Relaxed point defects in RaHfSe3 (Pnma)

Each is one defect in a periodic cell, named by the atoms that it adds and removes. Nearby atoms may have rearranged, and its site needn't be the most stable one. Unless it was free, the lattice is the bulk crystal's, which may come from another functional.

Se in place of one Ra atom (Hf12Ra11Se37, charge -1, atomic moments summing to 0.7 μB), relaxed in r2SCAN+rVV10:
60
Lattice="9.1806 4.0319 0 0 12.0956 0 0 -4.0319 15.2361" pbc="T T T"
Se 2.972 3.063 0
Se 6.152 5.03 0.003
Se 2.973 7.037 0.021
Se 6.132 9.061 0.046
Se 6.18 13.131 0.045
Hf 1.451 1.01 0.888
Hf 1.445 5.068 0.896
Hf 1.486 9.052 0.892
Se 8.923 7.05 1.6
Se 8.906 11.097 1.615
Se 8.951 15.128 1.589
Ra 5.236 3.045 2.6
Ra 5.213 7.056 2.6
Ra 5.22 11.093 2.574
Se 2.614 1.018 3.179
Se 2.582 5.051 3.203
Se 2.598 9.088 3.215
Se 7.173 5.057 4.439
Se 7.188 9.087 4.422
Se 7.169 13.112 4.422
Ra 0.616 -0.997 4.946
Ra 0.637 3.034 4.956
Ra 0.639 7.082 4.988
Se 4.365 3.046 6.017
Se 4.35 7.087 6.048
Se 4.378 11.094 5.978
Hf 6.091 1.061 6.735
Hf 6.025 5.057 6.711
Hf 6.114 9.054 6.727
Se 1.596 1.007 7.53
Se 7.593 3.04 7.646
Se 1.6 5.081 7.563
Se 7.608 7.063 7.646
Se 1.607 9.14 7.65
Se 7.606 11.106 7.643
Hf 3.264 11.154 8.334
Hf 3.095 3.028 8.509
Hf 3.13 7.071 8.547
Se 4.837 1.02 9.178
Se 4.833 5.034 9.191
Se 4.856 9.104 9.17
Ra 8.484 5.049 10.268
Ra 8.594 9.069 10.279
Ra 8.515 13.078 10.307
Se 1.995 -0.985 10.74
Se 1.948 2.977 10.722
Se 2.06 7.053 10.842
Se 6.631 2.964 12.047
Se 6.695 11.078 12.035
Se 6.571 7.03 12.068
Se 3.195 0.163 12.41
Ra 3.954 4.787 12.613
Ra 4.061 9.135 12.64
Se 0.268 -3 13.673
Se 0.167 1.023 13.712
Se 0.239 5.01 13.691
Hf 7.666 3.014 14.343
Hf 7.701 11.126 14.324
Hf 7.699 7.046 14.356
Se 2.977 7.041 15.191

Se in place of one Ra atom (Hf12Ra11Se37, charge -3, atomic moments summing to 0.6 μB), relaxed in r2SCAN+rVV10:
60
Lattice="9.1806 4.0319 0 0 12.0956 0 0 -4.0319 15.2361" pbc="T T T"
Se 3.069 7.288 0.034
Se 6.207 13.141 0.045
Se 6.262 5.064 0.111
Se 6.173 9.09 0.055
Se 3.23 2.673 0.292
Hf 1.813 4.974 0.415
Hf 1.447 0.929 0.94
Hf 1.453 9.072 0.915
Se 9.093 7.145 1.454
Se 9.023 11.035 1.492
Se 8.904 15.109 1.632
Ra 5.22 7.076 2.592
Ra 5.201 11.112 2.561
Ra 5.323 3.031 2.719
Se 2.674 5.048 2.981
Se 2.596 9.108 3.234
Se 2.58 0.953 3.285
Se 7.167 9.086 4.408
Se 7.229 5.105 4.453
Se 7.193 13.048 4.454
Ra 0.702 3.09 4.86
Ra 0.686 7.005 4.855
Ra 0.602 -1.025 4.989
Se 4.367 3.048 6.016
Se 4.366 7.055 6.014
Se 4.347 11.087 5.99
Hf 6.026 0.992 6.74
Hf 6.063 5.055 6.724
Hf 6.059 9.087 6.708
Se 1.563 1.046 7.486
Se 1.578 5.063 7.538
Se 1.574 9.025 7.501
Se 7.568 3.021 7.648
Se 7.592 7.09 7.635
Se 7.597 11.077 7.632
Hf 3.08 3.008 8.515
Hf 3.095 7.069 8.49
Hf 3.079 11.115 8.472
Se 4.784 0.999 9.162
Se 4.817 5.035 9.165
Se 4.795 9.101 9.155
Ra 8.558 13.096 10.239
Ra 8.479 5.068 10.258
Ra 8.572 9.08 10.302
Se 1.872 -0.969 10.633
Se 1.967 2.967 10.749
Se 2.065 7.065 10.807
Se 6.641 2.953 12.033
Se 6.667 11.149 12.043
Se 6.503 7.12 12.062
Ra 4.002 4.842 12.585
Ra 3.923 9.377 12.596
Se 3.299 0.491 13.541
Se 0.087 1.079 13.564
Se 0.294 -3.003 13.681
Se 0.238 5.066 13.672
Hf 7.703 3.027 14.335
Hf 7.707 11.147 14.328
Hf 7.699 7.087 14.352
Se 2.973 7.046 15.174

Se in place of one Hf atom (Hf11Ra12Se37, charge -2), loosely relaxed in r2SCAN+rVV10:
60
Lattice="9.1806 4.0319 0 0 12.0956 0 0 -4.0319 15.2361" pbc="T T T"
Se 6.308 5.088 0.043
Se 6.236 9.014 0.034
Se 2.97 10.986 0.088
Hf 1.619 5.07 0.801
Hf 1.358 9.032 0.966
Se 1.656 0.962 1.082
Se 9.119 7.074 1.512
Se 8.917 10.993 1.555
Se 8.663 14.7 1.651
Ra 5.222 3.013 2.524
Ra 5.209 7.046 2.572
Ra 5.224 11.033 2.58
Se 2.62 5.06 3.195
Se 2.571 9.029 3.245
Se 2.681 0.987 3.279
Se 7.152 5.038 4.417
Se 7.144 9.044 4.448
Se 7.12 13.057 4.455
Ra 0.571 -1.031 4.904
Ra 0.621 3.027 4.9
Ra 0.596 7.029 4.949
Se 4.339 3.025 6.022
Se 4.338 7.052 6.043
Se 4.328 11.083 6.036
Hf 6.038 1.002 6.735
Hf 6.045 5.036 6.714
Hf 6.027 9.068 6.738
Se 1.561 1.011 7.539
Se 1.558 5.047 7.559
Se 7.575 7.057 7.646
Se 1.549 9.07 7.568
Se 7.57 3.018 7.655
Se 7.561 11.084 7.669
Hf 3.085 3.036 8.473
Hf 3.092 7.07 8.503
Hf 3.084 11.088 8.494
Se 4.79 1.01 9.171
Se 4.798 5.038 9.168
Se 4.788 9.076 9.199
Ra 8.549 5.077 10.259
Ra 8.494 9.09 10.292
Ra 8.534 13.09 10.322
Se 1.994 -0.98 10.786
Se 1.987 3.073 10.76
Se 2 7.056 10.797
Se 6.668 3.081 12.045
Se 6.531 7.074 12.039
Se 6.554 11.055 12.106
Ra 4.065 1.143 12.525
Ra 3.97 5.075 12.646
Ra 3.784 9.123 12.836
Se 0.256 1.07 13.594
Se 0.231 5 13.644
Se 0.278 -3.092 13.659
Hf 7.697 7.04 14.345
Hf 7.881 2.99 14.35
Hf 7.775 11.063 14.418
Se 3.255 -0.538 15.042
Se 3.003 3.146 15.182
Se 6.094 8.994 15.216

Se in place of one Hf atom (Hf11Ra12Se37, charge -1, atomic moments summing to 0.7 μB), loosely relaxed in r2SCAN+rVV10:
60
Lattice="9.1806 4.0319 0 0 12.0956 0 0 -4.0319 15.2361" pbc="T T T"
Se 6.239 5.064 0.019
Se 6.227 9.038 0.048
Se 6.159 13.079 0.009
Se 3.027 11.03 0.062
Hf 1.561 5.022 0.839
Hf 1.418 9.056 0.934
Se 1.566 0.974 1.043
Se 9.01 7.066 1.537
Se 8.949 11.042 1.561
Se 8.797 14.886 1.616
Ra 5.257 3.036 2.563
Ra 5.201 7.044 2.59
Ra 5.257 11.054 2.6
Se 2.634 1.004 3.205
Se 2.601 5.04 3.196
Se 2.586 9.053 3.22
Se 7.165 5.044 4.429
Se 7.156 9.051 4.441
Se 7.148 13.084 4.443
Ra 0.588 -1.029 4.953
Ra 0.608 3.033 4.951
Ra 0.613 7.038 4.956
Se 4.34 3.019 6.021
Se 4.331 7.056 6.034
Se 4.332 11.088 6.029
Hf 6.045 1.001 6.732
Hf 6.04 5.044 6.719
Hf 6.035 9.066 6.731
Se 1.564 1.009 7.554
Se 1.561 5.045 7.571
Se 1.564 9.068 7.575
Se 7.562 3.023 7.655
Se 7.575 7.057 7.657
Se 7.567 11.082 7.659
Hf 3.093 3.032 8.487
Hf 3.101 7.063 8.504
Hf 3.095 11.09 8.501
Se 4.8 1.01 9.179
Se 4.808 5.033 9.178
Se 4.799 9.076 9.195
Ra 8.541 5.06 10.26
Ra 8.52 9.079 10.274
Ra 8.537 13.098 10.291
Se 1.993 -0.995 10.792
Se 1.991 3.046 10.777
Se 2.002 7.055 10.799
Se 6.613 3.055 12.042
Se 6.551 7.069 12.058
Se 6.563 11.063 12.071
Ra 4 1.07 12.573
Ra 3.957 5.053 12.632
Ra 3.867 9.095 12.738
Se 0.259 -3.059 13.635
Se 0.243 1.039 13.62
Se 0.246 5.021 13.638
Hf 7.806 2.988 14.326
Hf 7.718 7.06 14.348
Hf 7.761 11.094 14.359
Se 3.162 -0.748 15.133
Se 2.993 3.078 15.193

Ra in place of one Se atom (Hf12Ra13Se35, charge +2), relaxed in r2SCAN+rVV10:
60
Lattice="9.1806 4.0319 0 0 12.0956 0 0 -4.0319 15.2361" pbc="T T T"
Se 5.902 13.292 0.137
Se 5.993 4.874 0.168
Hf 1.459 0.915 0.86
Hf 1.433 9.131 0.865
Hf 1.666 5.056 1.262
Se 8.984 7.122 1.542
Se 8.953 11.002 1.491
Se 8.911 15.11 1.62
Ra 5.259 7.113 2.616
Ra 5.134 11.064 2.627
Ra 5.197 2.999 2.746
Se 2.555 1.033 3.148
Se 2.552 9.012 3.148
Se 2.704 5.071 3.46
Se 7.154 5.056 4.401
Se 7.166 9.106 4.422
Se 7.163 13.052 4.391
Ra 0.629 -1.023 4.95
Ra 0.575 3.003 5.026
Ra 0.584 7.08 5.079
Se 4.299 7.084 6.049
Se 4.28 11.088 6.045
Se 4.304 3.002 6.054
Hf 5.96 5.047 6.639
Hf 6.055 0.965 6.677
Hf 6.02 9.108 6.69
Se 7.556 2.974 7.523
Se 1.621 1.003 7.552
Se 1.597 5.03 7.628
Se 7.524 7.105 7.558
Se 1.59 9.084 7.643
Se 7.553 11.085 7.659
Hf 3.116 3.02 8.505
Hf 3.125 11.089 8.522
Hf 3.128 7.07 8.554
Se 4.847 1.015 9.167
Se 4.845 5.015 9.192
Se 4.826 9.086 9.22
Ra 8.349 5.037 9.765
Ra 8.568 9.062 10.244
Ra 8.599 13.081 10.261
Se 1.982 2.951 10.848
Se 1.957 -0.883 10.856
Se 2.038 7.013 10.851
Se 6.815 6.959 12.147
Se 6.659 11.019 12.059
Se 6.933 3.147 12.161
Ra 4.364 1.053 12.459
Ra 4.065 5.023 12.649
Ra 3.937 9.096 12.576
Ra 0.549 1.086 13.142
Se 0.253 -3.079 13.69
Se 0.215 5.015 13.686
Hf 7.714 11.074 14.403
Hf 7.553 2.592 14.613
Hf 7.446 7.492 14.581
Se 2.829 -0.837 15.073
Se 2.895 2.897 15.113
Se 6.462 5.019 15.18
Se 3.011 7.019 15.152

Ra in place of one Se atom (Hf12Ra13Se35, charge +4), relaxed in r2SCAN+rVV10:
60
Lattice="9.1806 4.0319 0 0 12.0956 0 0 -4.0319 15.2361" pbc="T T T"
Se 6.337 9.053 0.006
Se 6.032 4.859 0.11
Se 5.947 13.302 0.095
Hf 1.483 0.949 0.91
Hf 1.474 9.083 0.914
Hf 1.666 5.043 1.251
Se 8.978 7.129 1.528
Se 8.959 10.98 1.461
Se 8.944 15.105 1.576
Ra 5.239 7.105 2.714
Ra 5.114 11.061 2.715
Ra 5.214 2.997 2.79
Se 2.545 1.044 3.171
Se 2.534 9.005 3.18
Se 2.683 5.053 3.446
Se 7.16 5.05 4.4
Se 7.166 9.108 4.419
Se 7.173 13.047 4.379
Ra 0.611 -1.027 4.987
Ra 0.558 3.011 5.062
Ra 0.575 7.067 5.113
Se 4.304 3.004 6.048
Se 4.279 11.09 6.047
Se 4.29 7.08 6.053
Hf 5.957 5.047 6.643
Hf 6.057 0.967 6.669
Hf 6.014 9.106 6.689
Se 7.55 2.978 7.52
Se 1.63 1.005 7.558
Se 1.606 5.029 7.632
Se 7.513 7.104 7.556
Se 1.6 9.087 7.645
Se 7.541 11.085 7.655
Hf 3.126 3.022 8.49
Hf 3.131 11.09 8.514
Hf 3.127 7.069 8.559
Se 4.86 1.017 9.156
Se 4.851 5.018 9.198
Se 4.832 9.084 9.221
Ra 8.37 5.04 9.743
Ra 8.57 9.05 10.185
Ra 8.598 13.102 10.203
Se 1.963 -0.883 10.862
Se 1.988 2.966 10.85
Se 2.006 7.02 10.856
Se 6.697 11.015 12.048
Se 6.958 3.193 12.19
Se 6.831 6.934 12.168
Ra 4.378 1.062 12.388
Ra 3.933 9.091 12.514
Ra 4.031 5.032 12.585
Ra 0.616 1.107 13.095
Se 0.2 -3.006 13.714
Se 0.162 4.958 13.722
Hf 7.795 11.07 14.321
Hf 7.494 2.68 14.626
Hf 7.383 7.4 14.592
Se 2.859 -0.86 15.076
Se 2.929 2.899 15.12
Se 2.992 7.025 15.167

Ra in place of one Se atom (Hf12Ra13Se35, charge +3, atomic moments summing to 0.6 μB), relaxed in r2SCAN+rVV10:
60
Lattice="9.1806 4.0319 0 0 12.0956 0 0 -4.0319 15.2361" pbc="T T T"
Se 6.012 4.868 0.133
Se 5.922 13.294 0.112
Hf 1.471 0.945 0.889
Hf 1.451 9.093 0.895
Hf 1.653 5.047 1.263
Se 8.953 10.995 1.496
Se 8.977 7.115 1.554
Se 8.937 15.107 1.599
Ra 5.256 7.106 2.66
Ra 5.132 11.062 2.669
Ra 5.211 3 2.764
Se 2.557 1.04 3.16
Se 2.55 9.008 3.166
Se 2.693 5.06 3.451
Se 7.159 5.051 4.4
Se 7.167 9.105 4.421
Se 7.168 13.054 4.384
Ra 0.622 -1.025 4.971
Ra 0.567 3.006 5.049
Ra 0.578 7.075 5.097
Se 4.304 3.004 6.047
Se 4.294 7.082 6.047
Se 4.279 11.09 6.043
Hf 5.957 5.048 6.639
Hf 6.056 0.966 6.672
Hf 6.015 9.109 6.689
Se 7.553 2.976 7.52
Se 1.624 1.004 7.555
Se 1.6 5.03 7.628
Se 7.517 7.106 7.556
Se 1.593 9.086 7.644
Se 7.546 11.086 7.657
Hf 3.12 3.021 8.496
Hf 3.128 11.09 8.517
Hf 3.127 7.071 8.555
Se 4.852 1.016 9.16
Se 4.846 5.016 9.191
Se 4.827 9.086 9.219
Ra 8.352 5.037 9.753
Ra 8.569 9.056 10.219
Ra 8.6 13.091 10.237
Se 1.989 2.957 10.847
Se 1.96 -0.879 10.858
Se 2.024 7.016 10.853
Se 6.675 11.018 12.049
Se 6.938 3.165 12.168
Se 6.81 6.95 12.152
Ra 4.371 1.056 12.422
Ra 3.932 9.095 12.54
Ra 4.052 5.026 12.615
Ra 0.572 1.107 13.118
Se 0.239 -3.035 13.702
Se 0.197 4.978 13.706
Hf 7.743 11.072 14.364
Hf 7.531 2.632 14.613
Hf 7.419 7.449 14.581
Se 2.842 -0.846 15.081
Se 2.911 2.894 15.125
Se 6.422 5.021 15.202
Se 2.993 7.019 15.17

Hf in place of one Se atom (Hf13Ra12Se35, charge +2, atomic moments summing to 1.1 μB), loosely relaxed in r2SCAN+rVV10:
60
Lattice="9.1806 4.0319 0 0 12.0956 0 0 -4.0319 15.2361" pbc="T T T"
Se 6.155 5.051 0.034
Se 6.167 9.061 0.05
Se 2.966 2.994 0.054
Se 2.962 11.129 0.051
Se 6.174 13.112 0.054
Hf 1.397 1.01 0.9
Hf 1.427 9.063 0.925
Hf 1.436 5.033 0.96
Se 8.904 7.044 1.622
Se 8.896 11.084 1.588
Se 8.902 15.139 1.606
Ra 5.245 3.067 2.614
Ra 5.206 11.053 2.605
Ra 5.176 7.054 2.663
Se 2.564 5.034 3.235
Se 2.539 9.043 3.197
Se 2.64 1.021 3.49
Se 7.084 13.074 4.425
Se 7.194 5.075 4.457
Se 7.128 9.101 4.473
Ra 0.486 10.995 4.929
Ra 0.488 3.108 4.986
Ra 0.559 7.038 4.955
Se 4.101 10.596 5.943
Se 4.434 3.297 6.005
Se 4.365 7.039 6.114
Hf 3.401 0.908 6.157
Hf 6.283 1.25 6.791
Hf 6.132 5.106 6.771
Hf 6.089 8.945 6.782
Se 1.529 5.109 7.574
Se 1.456 8.876 7.618
Se 7.753 3.186 7.743
Se 7.698 7.066 7.735
Se 7.398 11.141 7.711
Hf 3.186 3.359 8.509
Hf 3.103 10.665 8.472
Hf 3.085 7.012 8.566
Se 4.383 0.969 8.732
Se 4.903 5.127 9.267
Se 4.875 8.961 9.255
Ra 8.539 9.107 10.314
Ra 8.585 13.1 10.341
Ra 8.502 5.069 10.39
Se 1.967 -0.963 10.693
Se 2 3.002 10.707
Se 2.01 7.041 10.867
Se 6.551 2.989 12.062
Se 6.542 7.082 12.085
Se 6.547 11.119 12.061
Ra 3.897 1.005 12.637
Ra 3.934 5.032 12.667
Ra 3.922 9.091 12.655
Se 0.246 -3.018 13.738
Se 0.232 0.997 13.698
Se 0.22 5.051 13.684
Hf 7.66 3.045 14.365
Hf 7.705 7.061 14.35
Hf 7.659 11.083 14.356
Se 2.941 3.014 15.233

Hf in place of one Se atom (Hf13Ra12Se35, charge +4, atomic moments summing to 1.2 μB), loosely relaxed in r2SCAN+rVV10:
60
Lattice="9.1806 4.0319 0 0 12.0956 0 0 -4.0319 15.2361" pbc="T T T"
Se 2.954 3.002 0.041
Se 6.181 5.053 0.006
Se 2.946 7.041 0
Se 6.184 9.05 0.021
Se 2.949 11.118 0.023
Se 6.188 13.114 0.03
Hf 1.371 1.009 0.798
Hf 1.422 9.052 0.904
Hf 1.43 5.042 0.957
Se 8.904 7.034 1.604
Se 8.875 11.091 1.593
Se 8.899 15.136 1.585
Ra 5.251 3.095 2.526
Ra 5.227 11.02 2.48
Ra 5.17 7.049 2.623
Se 2.567 5.031 3.237
Se 2.548 9.05 3.175
Se 2.669 1.006 3.398
Se 7.189 5.056 4.447
Se 7.116 9.125 4.465
Se 6.9 13.065 4.507
Ra 0.506 3.105 4.915
Ra 0.572 7.051 4.914
Ra 0.479 10.981 4.853
Hf 3.695 0.899 5.789
Se 4.024 10.528 5.934
Se 4.387 3.358 6.036
Se 4.386 7.037 6.117
Hf 6.188 5.205 6.744
Hf 6.116 8.963 6.751
Hf 6.427 1.232 6.946
Se 1.552 5.094 7.579
Se 1.475 8.901 7.631
Se 7.799 3.244 7.746
Se 7.727 7.096 7.719
Se 7.458 11.112 7.758
Hf 3.159 10.621 8.542
Se 4.316 0.964 8.567
Hf 3.242 3.427 8.565
Hf 3.066 7.018 8.587
Se 4.938 5.155 9.282
Se 4.888 8.936 9.265
Ra 8.508 5.084 10.443
Ra 8.58 9.098 10.362
Ra 8.63 13.108 10.394
Se 2.02 -0.935 10.69
Se 2.05 2.974 10.701
Se 2.037 7.037 10.878
Se 6.558 2.987 12.032
Se 6.558 11.122 12.026
Se 6.548 7.088 12.076
Ra 3.933 1.008 12.692
Ra 3.956 5.027 12.696
Ra 3.955 9.093 12.677
Se 0.25 -3.018 13.685
Se 0.251 0.997 13.69
Se 0.237 5.045 13.663
Hf 7.665 3.05 14.338
Hf 7.729 7.058 14.33
Hf 7.662 11.068 14.321

Hf in place of one Se atom (Hf13Ra12Se35, charge +6), loosely relaxed in r2SCAN+rVV10:
60
Lattice="9.1806 4.0319 0 0 12.0956 0 0 -4.0319 15.2361" pbc="T T T"
Se 3.035 3.007 0.049
Se 3.094 11.001 -0.001
Se 6.179 13.095 0.029
Se 6.259 5.041 0.064
Se 6.267 9.07 0.069
Hf 1.35 0.581 0.649
Hf 1.332 5.461 0.671
Hf 1.55 9.056 1.02
Se 8.906 11.184 1.645
Se 8.936 15.016 1.627
Se 8.949 7.037 1.687
Hf 2.147 3.011 2.323
Ra 5.727 3.022 2.626
Ra 5.355 7.108 2.713
Ra 5.356 11.044 2.698
Se 2.64 0.814 3.265
Se 2.667 5.205 3.252
Se 2.633 9.088 3.273
Se 7.232 9.095 4.539
Se 7.127 5.04 4.607
Se 7.164 13.075 4.578
Ra 0.66 7.09 5.133
Ra 0.572 -1.041 5.187
Ra 0.398 3.017 5.377
Se 4.353 7.059 6.11
Se 4.38 11.103 6.117
Hf 5.97 9.082 6.748
Hf 6.24 12.818 6.93
Hf 6.171 5.309 6.957
Se 1.692 1.049 7.628
Se 7.383 3.026 7.643
Se 1.721 4.981 7.615
Se 1.628 9.087 7.67
Se 7.693 10.971 7.769
Se 7.587 7.154 7.866
Hf 3.143 7.096 8.622
Hf 3.153 11.07 8.63
Hf 3.023 3.01 8.796
Se 4.84 1.061 9.188
Se 4.821 4.978 9.215
Se 4.87 9.081 9.251
Ra 8.592 4.995 10.258
Ra 8.634 13.129 10.262
Ra 8.644 9.083 10.371
Se 2.05 -0.988 10.899
Se 2.043 7.053 10.883
Se 1.976 2.994 11.007
Se 6.648 7.023 12.027
Se 6.634 11.115 12.018
Se 6.636 3.015 12.052
Ra 4.061 1.003 12.618
Ra 4.045 5.047 12.597
Ra 4.041 9.055 12.554
Se 0.276 -3.023 13.639
Se 0.28 0.989 13.651
Se 0.281 5.036 13.72
Hf 7.643 3.03 14.313
Hf 7.696 7.121 14.284
Hf 7.704 11.006 14.258
Se 3.079 3.094 15.231

Hf in place of one Se atom (Hf13Ra12Se35, charge -2), loosely relaxed in r2SCAN+rVV10:
60
Lattice="9.1806 4.0319 0 0 12.0956 0 0 -4.0319 15.2361" pbc="T T T"
Se 3.017 2.984 0.005
Se 6.181 5.046 0.032
Se 6.166 9.076 0.044
Se 6.197 13.11 0.022
Hf 1.387 1.021 0.678
Hf 1.468 5.049 0.896
Hf 1.475 9.077 0.892
Se 8.961 7.029 1.571
Se 8.951 11.094 1.581
Se 8.961 15.163 1.558
Ra 5.264 2.997 2.633
Ra 5.265 11.12 2.606
Ra 5.178 7.057 2.67
Se 2.573 5.007 3.181
Se 2.571 9.139 3.183
Se 7.144 5.061 4.415
Se 7.18 9.087 4.391
Se 7.15 13.055 4.421
Ra 0.452 3.067 4.939
Ra 0.384 -1.079 4.963
Ra 0.647 7.061 5.031
Hf 3.195 0.975 5.641
Se 4.359 3.214 5.89
Se 4.38 10.85 5.927
Se 4.364 7.07 6.065
Hf 5.859 1.016 6.759
Hf 6.002 4.965 6.804
Hf 6.103 9.062 6.795
Se 1.636 5.028 7.544
Se 1.623 9.09 7.546
Se 1.534 1.005 7.607
Se 7.607 7.035 7.648
Se 7.6 11.05 7.642
Se 7.571 3.057 7.656
Hf 3.283 2.972 8.353
Hf 3.267 11.138 8.389
Hf 3.147 7.057 8.472
Se 4.843 5.069 9.242
Se 4.867 9.05 9.218
Se 4.938 1.001 9.289
Ra 8.561 13.12 10.116
Ra 8.615 9.053 10.193
Ra 8.579 5.043 10.262
Se 2.045 -0.999 10.738
Se 2.048 3.013 10.736
Se 1.984 7.08 10.788
Se 6.633 11.093 12.031
Se 6.603 3.029 12.053
Se 6.625 7.057 12.068
Ra 3.989 9.082 12.522
Ra 3.936 1.009 12.573
Ra 3.919 5.038 12.555
Se 0.248 -3.01 13.631
Se 0.264 0.994 13.661
Se 0.265 5.042 13.662
Hf 7.765 7.062 14.337
Hf 7.686 11.07 14.341
Hf 7.664 3.086 14.356
Se 3 3.029 15.201
Se 3.013 7.109 15.229

Hf in place of one Se atom (Hf13Ra12Se35, charge +3, atomic moments summing to 0.4 μB), relaxed in r2SCAN+rVV10:
60
Lattice="9.1806 4.0319 0 0 12.0956 0 0 -4.0319 15.2361" pbc="T T T"
Se 6.168 5.053 0.033
Se 2.944 7.045 0.012
Se 2.958 11.118 0.05
Se 2.957 3.003 0.054
Se 6.172 9.056 0.05
Se 6.185 13.112 0.053
Hf 1.385 1.008 0.843
Hf 1.421 9.057 0.927
Hf 1.428 5.041 0.964
Se 8.906 7.035 1.623
Se 8.885 11.086 1.606
Se 8.904 15.143 1.605
Ra 5.223 11.041 2.547
Ra 5.252 3.082 2.571
Ra 5.159 7.055 2.649
Se 2.562 5.029 3.239
Se 2.54 9.05 3.195
Se 2.677 1.022 3.416
Se 7.068 13.083 4.42
Se 7.168 5.068 4.459
Se 7.092 9.12 4.487
Ra 0.491 -1.081 4.902
Ra 0.486 3.099 4.949
Ra 0.575 7.042 4.967
Hf 3.551 0.912 5.923
Se 4.36 3.348 6.033
Se 3.983 10.556 5.977
Se 4.348 7.034 6.118
Hf 6.343 1.25 6.792
Hf 6.152 5.169 6.768
Hf 6.08 8.929 6.782
Se 1.509 5.082 7.584
Se 1.442 8.885 7.644
Se 7.753 3.22 7.737
Se 7.696 7.084 7.743
Se 7.358 11.144 7.736
Se 4.23 0.952 8.566
Hf 3.219 3.438 8.575
Hf 3.06 6.989 8.583
Hf 3.139 10.558 8.567
Se 4.927 5.157 9.301
Se 4.889 8.901 9.294
Ra 8.559 9.103 10.346
Ra 8.501 5.074 10.424
Ra 8.593 13.101 10.362
Se 1.998 -0.96 10.723
Se 2.033 2.988 10.733
Se 2.012 7.039 10.892
Se 6.55 2.989 12.062
Se 6.549 7.082 12.098
Se 6.547 11.117 12.059
Ra 3.913 1.006 12.691
Ra 3.941 5.036 12.698
Ra 3.936 9.082 12.687
Se 0.244 -3.015 13.714
Se 0.239 0.994 13.702
Se 0.225 5.047 13.687
Hf 7.662 11.077 14.349
Hf 7.659 3.049 14.363
Hf 7.72 7.057 14.355

Hf in place of one Se atom (Hf13Ra12Se35, charge +1, atomic moments summing to 0.5 μB), relaxed in r2SCAN+rVV10:
60
Lattice="9.1806 4.0319 0 0 12.0956 0 0 -4.0319 15.2361" pbc="T T T"
Se 2.976 2.999 0.049
Se 6.151 5.047 0.036
Se 6.175 9.06 0.048
Se 2.965 11.123 0.043
Se 6.168 13.114 0.058
Hf 1.422 1.012 0.938
Hf 1.434 9.058 0.921
Hf 1.443 5.036 0.954
Se 8.914 7.048 1.623
Se 8.9 11.081 1.593
Se 8.913 15.136 1.609
Ra 5.248 3.064 2.625
Ra 5.213 11.052 2.62
Ra 5.184 7.05 2.674
Se 2.563 5.034 3.23
Se 2.537 9.036 3.193
Se 2.639 1.017 3.455
Se 7.085 13.085 4.433
Se 7.189 5.069 4.462
Se 7.128 9.092 4.476
Ra 0.501 -1.086 4.964
Ra 0.492 3.089 5.01
Ra 0.551 7.036 4.99
Se 4.089 10.593 5.933
Se 4.43 3.296 6.007
Se 4.344 7.028 6.093
Hf 3.392 0.917 6.185
Hf 6.273 1.258 6.809
Hf 6.118 5.117 6.791
Hf 6.047 8.947 6.791
Se 1.52 5.1 7.552
Se 1.422 8.891 7.611
Se 7.752 3.193 7.742
Se 7.686 7.071 7.737
Se 7.391 11.138 7.7
Hf 3.191 3.367 8.495
Hf 3.08 7.012 8.548
Hf 3.092 10.647 8.463
Se 4.389 0.959 8.743
Se 4.911 5.142 9.269
Se 4.886 8.956 9.254
Ra 8.542 9.109 10.279
Ra 8.591 13.1 10.328
Ra 8.517 5.076 10.362
Se 1.966 -0.969 10.706
Se 2.002 3.01 10.715
Se 1.998 7.04 10.868
Se 6.564 2.998 12.066
Se 6.551 7.079 12.088
Se 6.552 11.116 12.067
Ra 3.898 1.01 12.611
Ra 3.932 5.033 12.642
Ra 3.914 9.089 12.632
Se 0.253 -3.024 13.75
Se 0.222 0.998 13.699
Se 0.223 5.054 13.682
Hf 7.671 3.033 14.366
Hf 7.703 7.07 14.355
Hf 7.668 11.087 14.358
Se 2.957 3.013 15.226

Hf in place of one Se atom (Hf13Ra12Se35, charge +5, atomic moments summing to 0.7 μB), loosely relaxed in r2SCAN+rVV10:
60
Lattice="9.1806 4.0319 0 0 12.0956 0 0 -4.0319 15.2361" pbc="T T T"
Se 3.034 3.003 0.003
Se 3.113 7.146 0.004
Se 3.13 10.985 0.006
Se 6.196 13.093 0.027
Se 6.248 5.04 0.059
Se 6.263 9.073 0.061
Hf 1.387 0.599 0.678
Hf 1.372 5.449 0.694
Hf 1.534 9.066 0.979
Se 8.913 11.187 1.65
Se 8.931 15.013 1.64
Se 8.913 7.037 1.682
Hf 2.125 3.004 2.279
Ra 5.705 3.021 2.61
Ra 5.335 7.11 2.694
Ra 5.337 11.045 2.679
Se 2.661 0.833 3.29
Se 2.683 5.186 3.265
Se 2.626 9.087 3.261
Se 7.222 9.094 4.544
Se 7.113 5.039 4.612
Se 7.147 13.081 4.582
Ra 0.577 -1.041 5.142
Ra 0.66 7.092 5.089
Ra 0.41 3.014 5.348
Se 4.365 7.063 6.119
Se 4.378 11.104 6.121
Hf 5.971 9.091 6.752
Hf 6.246 12.814 6.935
Hf 6.177 5.302 6.961
Se 1.679 1.045 7.625
Se 7.396 3.022 7.648
Se 1.709 4.982 7.607
Se 1.618 9.087 7.661
Se 7.709 10.973 7.771
Se 7.591 7.153 7.859
Hf 3.134 7.096 8.617
Hf 3.145 11.067 8.624
Hf 3.01 3.011 8.79
Se 4.83 1.065 9.183
Se 4.812 4.976 9.211
Se 4.861 9.077 9.254
Ra 8.584 4.993 10.283
Ra 8.631 13.126 10.287
Ra 8.626 9.087 10.381
Se 2.052 -0.989 10.894
Se 2.042 7.047 10.877
Se 1.972 3.001 11.002
Se 6.648 7.026 12.038
Se 6.626 11.111 12.034
Se 6.636 3.011 12.063
Ra 4.054 1.007 12.643
Ra 4.051 5.049 12.619
Ra 4.033 9.05 12.584
Se 0.273 -3.026 13.646
Se 0.283 0.991 13.659
Se 0.285 5.037 13.706
Hf 7.663 3.027 14.331
Hf 7.714 7.108 14.304
Hf 7.726 11.024 14.279
